Relaxed structures from a DFT study of Rh(cyclo[CCHCHCHCH])(CO)2 adsorbed on Si-terminated MnP-type RhSi(011) (axes b < a < c)

They can include metastable forms and reference structures, such as a clean host or a free molecule. Learned potentials proposed many of the starting structures, and made any amorphous part.

A slab (C7H4O2Rh49Si48), relaxed in rev-vdW-DF2 with the first 48 atoms held:
110
Lattice="13.2151 0 0 -5.5688 11.9845 0 0 0 25" pbc="T T F"
Si 12.645 1.027 6
Si 5.431 1.414 6
Si 7.949 4.023 6
Si 0.735 4.41 6
Si 3.253 7.019 6
Si 9.255 7.406 6
Si -1.443 10.016 6
Si 4.559 10.403 6
Rh 10.353 0.718 6.726
Rh 1.421 2.201 6.726
Rh 5.657 3.714 6.726
Rh 9.94 5.197 6.726
Rh 0.961 6.71 6.726
Rh 5.244 8.194 6.726
Rh -3.735 9.707 6.726
Rh 0.548 11.19 6.726
Rh 3.475 0.243 6.992
Rh 7.711 1.756 6.992
Rh -1.221 3.239 6.992
Rh 3.015 4.752 6.992
Rh 7.298 6.235 6.992
Rh -1.681 7.748 6.992
Rh 2.602 9.231 6.992
Rh 6.838 10.744 6.992
Si 3.701 2.543 7.718
Si 9.702 2.93 7.718
Si -0.995 5.539 7.718
Si 5.006 5.926 7.718
Si 7.524 8.535 7.718
Si 0.31 8.922 7.718
Si 2.828 11.531 7.718
Si -4.386 11.918 7.718
Si 0.161 2.173 8.795
Si 6.162 2.559 8.795
Si 8.68 5.169 8.795
Si 1.466 5.556 8.795
Si 3.984 8.165 8.795
Si -3.23 8.552 8.795
Si -0.712 11.161 8.795
Si 5.289 11.548 8.795
Rh 6.848 0.35 9.521
Rh 11.084 1.863 9.521
Rh 2.152 3.346 9.521
Rh 6.388 4.859 9.521
Rh -2.544 6.343 9.521
Rh 1.692 7.856 9.521
Rh 5.975 9.339 9.521
Rh -3.004 10.852 9.521
Rh 8.446 2.922 9.742
Rh -0.472 4.384 9.722
Rh 3.741 5.916 9.731
Rh 8.06 7.397 9.744
Rh 3.351 10.382 9.73
Rh 7.567 11.911 9.724
Rh 4.216 1.389 9.756
Rh -0.946 8.923 9.762
Si 9.13 0.706 10.485
Si 1.927 1.071 10.503
Si 4.423 3.707 10.474
Si 10.464 4.08 10.493
Si -0.277 6.707 10.483
Si 5.749 7.075 10.468
Si 8.233 9.715 10.466
Si 1.071 10.068 10.476
Si 5.619 0.452 11.649
Si -2.417 9.757 11.557
Si 11.709 0.792 11.67
Si 0.904 3.41 11.665
Si 7.008 3.762 11.666
Si 9.496 6.385 11.67
Si 2.254 6.773 11.696
Si 4.724 9.434 11.665
Rh 2.993 4.552 12.244
Rh 7.126 6.13 12.227
Rh 2.414 9.132 12.242
Rh 3.312 0.105 12.303
Rh 7.713 1.554 12.275
Rh -1.398 3.151 12.272
Rh -1.686 7.603 12.341
Rh 6.834 10.545 12.252
Rh 0.281 5.579 12.407
Rh 8.813 8.538 12.413
Rh 0.716 1.122 12.516
Rh 5.003 2.62 12.485
Rh 9.229 4.143 12.479
Rh 4.514 7.142 12.478
Rh 4.159 11.618 12.498
Rh -0.199 10.134 12.581
Si 5.229 4.933 13.016
Si 6.526 8.309 13.034
Si 1.876 11.294 13.006
Si 9.944 1.941 13.072
Si 2.705 2.311 13.057
Si -4.215 10.887 13.161
Si -1.993 5.346 13.279
Si 0.586 7.858 13.282
Rh -2.416 9.644 14.175
C -1.607 7.644 14.473
C -0.759 10.748 14.516
C -2.175 6.338 14.996
C -0.195 7.726 15.074
H 9.973 6.33 15.262
O -0.273 11.399 15.37
H 0.063 8.679 15.56
C -3.253 9.707 15.854
C -1.186 5.807 15.964
C -0.056 6.548 15.96
H -1.349 4.9 16.547
H 0.832 6.354 16.561
O -3.763 9.718 16.889

A slab (C7H4O2Rh49Si48), relaxed in rev-vdW-DF2 with the first 48 atoms held:
110
Lattice="13.2151 0 0 -5.5688 11.9845 0 0 0 25" pbc="T T F"
Si 12.645 1.027 6
Si 5.431 1.414 6
Si 7.949 4.023 6
Si 0.735 4.41 6
Si 3.253 7.019 6
Si 9.255 7.406 6
Si -1.443 10.016 6
Si 4.559 10.403 6
Rh 10.353 0.718 6.726
Rh 1.421 2.201 6.726
Rh 5.657 3.714 6.726
Rh 9.94 5.197 6.726
Rh 0.961 6.71 6.726
Rh 5.244 8.194 6.726
Rh -3.735 9.707 6.726
Rh 0.548 11.19 6.726
Rh 3.475 0.243 6.992
Rh 7.711 1.756 6.992
Rh -1.221 3.239 6.992
Rh 3.015 4.752 6.992
Rh 7.298 6.235 6.992
Rh -1.681 7.748 6.992
Rh 2.602 9.231 6.992
Rh 6.838 10.744 6.992
Si 3.701 2.543 7.718
Si 9.702 2.93 7.718
Si -0.995 5.539 7.718
Si 5.006 5.926 7.718
Si 7.524 8.535 7.718
Si 0.31 8.922 7.718
Si 2.828 11.531 7.718
Si -4.386 11.918 7.718
Si 0.161 2.173 8.795
Si 6.162 2.559 8.795
Si 8.68 5.169 8.795
Si 1.466 5.556 8.795
Si 3.984 8.165 8.795
Si -3.23 8.552 8.795
Si -0.712 11.161 8.795
Si 5.289 11.548 8.795
Rh 6.848 0.35 9.521
Rh 11.084 1.863 9.521
Rh 2.152 3.346 9.521
Rh 6.388 4.859 9.521
Rh -2.544 6.343 9.521
Rh 1.692 7.856 9.521
Rh 5.975 9.339 9.521
Rh -3.004 10.852 9.521
Rh 8.438 2.922 9.733
Rh -0.469 4.39 9.735
Rh 3.739 5.93 9.697
Rh 8.042 7.383 9.736
Rh 3.352 10.382 9.736
Rh 7.576 11.913 9.736
Rh 4.213 1.376 9.774
Rh -0.932 8.945 9.769
Si 4.422 3.736 10.429
Si 9.136 0.707 10.482
Si 1.924 1.08 10.534
Si 10.453 4.075 10.475
Si -0.268 6.702 10.472
Si 5.744 7.062 10.493
Si 8.246 9.695 10.465
Si 1.086 10.06 10.497
Si 5.609 0.408 11.563
Si -2.427 9.783 11.649
Si 11.712 0.786 11.674
Si 0.944 3.432 11.699
Si 6.931 3.789 11.683
Si 9.411 6.443 11.664
Si 2.305 6.78 11.655
Si 4.713 9.406 11.68
Rh 3.013 4.56 12.146
Rh 7.692 1.581 12.209
Rh -1.696 7.564 12.244
Rh 6.798 10.543 12.23
Rh -1.379 3.15 12.256
Rh 7.113 6.125 12.253
Rh 2.415 9.156 12.288
Rh 4.922 2.511 12.408
Rh 0.741 1.171 12.543
Rh 9.215 4.15 12.474
Rh 0.309 5.622 12.484
Rh 4.518 7.11 12.502
Rh 8.803 8.616 12.485
Rh -0.193 10.153 12.519
Rh 4.128 11.602 12.492
Rh 3.35 0.081 12.554
Si 9.909 1.934 13.015
Si -2.001 5.327 13.025
Si -4.243 10.911 13.042
Si 0.53 7.925 13.054
Si 6.503 8.284 13.062
Si 5.181 4.855 13.247
Si 1.872 11.324 13.178
Si 2.675 2.463 13.322
Rh 5.66 0.58 14.208
C -1.597 11.476 14.446
C 4.858 2.581 14.548
C 5.416 3.904 14.999
C 3.454 2.534 15.139
H 6.492 3.953 15.216
O -2.068 10.857 15.339
H 3.146 1.579 15.589
C 6.42 0.421 15.914
C 3.322 3.72 16.011
C 4.447 4.468 15.97
H 4.618 5.394 16.519
H 2.439 3.931 16.613
O 6.894 0.37 16.965

A slab (C7H4O2Rh49Si48), relaxed in rev-vdW-DF2 with the first 48 atoms held:
110
Lattice="13.2151 0 0 -5.5688 11.9845 0 0 0 25" pbc="T T F"
Si 12.645 1.027 6
Si 5.431 1.414 6
Si 7.949 4.023 6
Si 0.735 4.41 6
Si 3.253 7.019 6
Si 9.255 7.406 6
Si -1.443 10.016 6
Si 4.559 10.403 6
Rh 10.353 0.718 6.726
Rh 1.421 2.201 6.726
Rh 5.657 3.714 6.726
Rh 9.94 5.197 6.726
Rh 0.961 6.71 6.726
Rh 5.244 8.194 6.726
Rh -3.735 9.707 6.726
Rh 0.548 11.19 6.726
Rh 3.475 0.243 6.992
Rh 7.711 1.756 6.992
Rh -1.221 3.239 6.992
Rh 3.015 4.752 6.992
Rh 7.298 6.235 6.992
Rh -1.681 7.748 6.992
Rh 2.602 9.231 6.992
Rh 6.838 10.744 6.992
Si 3.701 2.543 7.718
Si 9.702 2.93 7.718
Si -0.995 5.539 7.718
Si 5.006 5.926 7.718
Si 7.524 8.535 7.718
Si 0.31 8.922 7.718
Si 2.828 11.531 7.718
Si -4.386 11.918 7.718
Si 0.161 2.173 8.795
Si 6.162 2.559 8.795
Si 8.68 5.169 8.795
Si 1.466 5.556 8.795
Si 3.984 8.165 8.795
Si -3.23 8.552 8.795
Si -0.712 11.161 8.795
Si 5.289 11.548 8.795
Rh 6.848 0.35 9.521
Rh 11.084 1.863 9.521
Rh 2.152 3.346 9.521
Rh 6.388 4.859 9.521
Rh -2.544 6.343 9.521
Rh 1.692 7.856 9.521
Rh 5.975 9.339 9.521
Rh -3.004 10.852 9.521
Rh 4.224 1.393 9.736
Rh 8.449 2.925 9.737
Rh 3.742 5.918 9.733
Rh 8.05 7.386 9.735
Rh -0.957 8.926 9.697
Rh 3.346 10.379 9.736
Rh -0.483 4.372 9.774
Rh 7.587 11.941 9.769
Si -0.274 6.732 10.429
Si 9.119 0.707 10.465
Si 1.958 1.071 10.497
Si 4.44 3.703 10.482
Si 10.443 4.076 10.534
Si 5.757 7.071 10.475
Si 8.251 9.698 10.472
Si 1.048 10.058 10.494
Si 11.661 0.795 11.65
Si 0.913 3.404 11.564
Si 5.586 0.419 11.68
Si 7.017 3.783 11.674
Si 9.464 6.428 11.699
Si 2.235 6.786 11.682
Si 4.715 9.439 11.663
Si -2.391 9.777 11.655
Rh -1.683 7.556 12.146
Rh 7.672 1.555 12.231
Rh 2.996 4.577 12.209
Rh 6.823 10.56 12.244
Rh 3.288 0.167 12.288
Rh 7.14 6.146 12.257
Rh 2.417 9.122 12.253
Rh 0.227 5.508 12.409
Rh 0.68 1.164 12.519
Rh 5.002 2.614 12.492
Rh 9.26 4.168 12.544
Rh 4.52 7.146 12.474
Rh 8.828 8.618 12.484
Rh -0.178 10.106 12.502
Rh 4.107 11.612 12.485
Rh -1.346 3.079 12.554
Si 9.846 1.923 13.042
Si 5.213 4.931 13.015
Si 6.519 8.323 13.025
Si -4.166 10.921 13.054
Si 1.807 11.281 13.062
Si 2.745 2.335 13.178
Si 0.486 7.851 13.247
Si -2.021 5.461 13.323
Rh 0.964 3.576 14.207
C -0.727 2.494 14.448
C 0.164 5.578 14.548
C 0.724 6.9 14.999
C -1.24 5.533 15.139
H 1.801 6.948 15.213
O 12.015 1.878 15.342
H -1.549 4.579 15.592
C 1.72 3.412 15.914
C -1.37 6.72 16.011
C -0.243 7.465 15.97
H -0.071 8.392 16.518
H -2.253 6.933 16.614
O 2.193 3.359 16.966

A slab (C7H4O2Rh49Si48), relaxed in rev-vdW-DF2 with the first 48 atoms held:
110
Lattice="13.2151 0 0 -5.5688 11.9845 0 0 0 25" pbc="T T F"
Si 12.645 1.027 6
Si 5.431 1.414 6
Si 7.949 4.023 6
Si 0.735 4.41 6
Si 3.253 7.019 6
Si 9.255 7.406 6
Si -1.443 10.016 6
Si 4.559 10.403 6
Rh 10.353 0.718 6.726
Rh 1.421 2.201 6.726
Rh 5.657 3.714 6.726
Rh 9.94 5.197 6.726
Rh 0.961 6.71 6.726
Rh 5.244 8.194 6.726
Rh -3.735 9.707 6.726
Rh 0.548 11.19 6.726
Rh 3.475 0.243 6.992
Rh 7.711 1.756 6.992
Rh -1.221 3.239 6.992
Rh 3.015 4.752 6.992
Rh 7.298 6.235 6.992
Rh -1.681 7.748 6.992
Rh 2.602 9.231 6.992
Rh 6.838 10.744 6.992
Si 3.701 2.543 7.718
Si 9.702 2.93 7.718
Si -0.995 5.539 7.718
Si 5.006 5.926 7.718
Si 7.524 8.535 7.718
Si 0.31 8.922 7.718
Si 2.828 11.531 7.718
Si -4.386 11.918 7.718
Si 0.161 2.173 8.795
Si 6.162 2.559 8.795
Si 8.68 5.169 8.795
Si 1.466 5.556 8.795
Si 3.984 8.165 8.795
Si -3.23 8.552 8.795
Si -0.712 11.161 8.795
Si 5.289 11.548 8.795
Rh 6.848 0.35 9.521
Rh 11.084 1.863 9.521
Rh 2.152 3.346 9.521
Rh 6.388 4.859 9.521
Rh -2.544 6.343 9.521
Rh 1.692 7.856 9.521
Rh 5.975 9.339 9.521
Rh -3.004 10.852 9.521
Rh 4.238 1.399 9.678
Rh 8.439 2.925 9.73
Rh -0.47 4.392 9.738
Rh 3.744 5.906 9.749
Rh 8.048 7.402 9.742
Rh -0.954 8.916 9.737
Rh 3.374 10.405 9.756
Rh 7.563 11.896 9.822
Si 1.95 1.11 10.424
Si 9.111 0.731 10.472
Si 4.411 3.69 10.507
Si 10.447 4.088 10.479
Si -0.272 6.703 10.478
Si 5.755 7.071 10.47
Si 8.246 9.688 10.546
Si 1.066 10.065 10.468
Si 5.63 0.449 11.644
Si 11.674 0.765 11.602
Si 0.956 3.396 11.683
Si 6.981 3.754 11.672
Si 9.433 6.469 11.675
Si 2.317 6.74 11.675
Si 4.784 9.416 11.661
Si -2.423 9.789 11.708
Rh 3.334 0.147 12.066
Rh -1.375 3.142 12.224
Rh 7.138 6.125 12.245
Rh 2.446 9.123 12.239
Rh 7.712 1.555 12.257
Rh 2.993 4.52 12.31
Rh -1.694 7.566 12.263
Rh 0.683 1.062 12.433
Rh 4.993 2.592 12.509
Rh 9.217 4.148 12.478
Rh 0.313 5.608 12.482
Rh 4.546 7.119 12.49
Rh -0.158 10.137 12.472
Rh 4.135 11.568 12.454
Rh 8.834 8.66 12.566
Rh 6.78 10.602 12.656
Si -1.991 5.309 13.027
Si 0.546 7.92 13.023
Si 9.892 1.964 13.106
Si 5.225 4.897 13.067
Si 6.548 8.253 13.057
Si 1.838 11.306 13.051
Si 2.698 2.225 13.239
Si -4.047 10.968 13.33
Rh 11.631 0.919 14.272
C 1.56 1.35 14.48
C 6.052 10.882 14.547
C -3.596 11.949 15.014
H -2.513 11.77 15.099
C 0.456 1.77 15.308
H 0.111 2.804 15.333
O 5.767 10.185 15.458
C 10.658 1.364 15.815
C -4.362 11.778 16.245
C 0.345 0.844 16.414
O 10.023 1.607 16.749
H -4.264 10.922 16.912
H -0.341 0.967 17.252
